Tetragonal AuZn2AlTe4 from first principles

AuZn2AlTe4 was built from AgZn2AlTe4 (I-42m; itself a constructed crystal) by replacing Ag by Au.

We optimised the atoms and lattice with plane-wave r2SCAN in our DFT code, keeping the symmetry. For comparison we relaxed it with the hybrid HSE06 (our DFT code) and PBEsol (our DFT code).

Computing times, on virtual CPUs of a shared AMD EPYC server
Method | k-points | One run
r2SCAN (our DFT code) | 5×5×5 | 68 s on 1 CPU
PBEsol (our DFT code) | 5×5×5 | 39 s on 1 CPU
mBJ (VASP) | 5×5×5 | not given
HSE06 (our DFT code) | 3×3×3 | 72 s on 1 CPU
HISS (our DFT code) | 3×3×3 | 83 s on 1 CPU
One run is the wall time to compute the 8-atom cell from scratch, at fixed geometry with those k-points, plus any analysis of its bands, orbitals and charges, which differs between methods. Semilocal runs correct the energies, forces and stresses of HSE06 (our DFT code) and HISS (our DFT code) for a coarse k-mesh, and a single run's time leaves them out.

Spin-orbit coupling is left out of the properties listed below, though the crystal holds Te. The HSE06 k-mesh is coarse, which can put its gap about 0.05 eV off.

Property | r2SCAN | HSE06 | PBEsol
Band gap (eV) | 1.24 | 1.64 | 0.74
Formation energy (eV/atom) | −0.456 | −0.513 | −0.316
Volume per atom (Å³) | 29.28 | 29.50 | 28.67
Bulk modulus (GPa) | n/a | 51 | 53
Harmonic-mean electron mass (m_e) | 0.098 | 0.105 | 0.065
Harmonic-mean hole mass (m_e) | 0.25 | 0.27 | 0.17

In r2SCAN the gap is direct; the valence edge is mainly Te p; the conduction edge is mainly Zn s and Te s. The hybrid HISS in our DFT code disagrees on the band gap, giving 2.09 eV.

At 0 K, r2SCAN finds no imaginary vibration at the zone centre, though local-orbital rev-vdW-DF2 in the program CP2K finds it unstable, with imaginary vibration at the zone centre (down to 83i cm⁻¹).

The crystal is tetragonal (I-42m). Its primitive cell in extended XYZ format, in Å:
8
Lattice="-3.0942 3.0942 6.117 3.0942 -3.0942 6.117 3.0942 3.0942 -6.117" pbc="T T T"
Al 0 0 6.117
Zn 3.094 0 3.059
Zn 0 3.094 3.059
Au 0 0 0
Te 1.503 -1.503 4.562
Te 1.591 1.591 1.555
Te -1.503 1.503 4.562
Te 1.503 1.503 7.672

Al has 4 Te at 2.63 Å; Zn has 4 Te at 2.66 Å.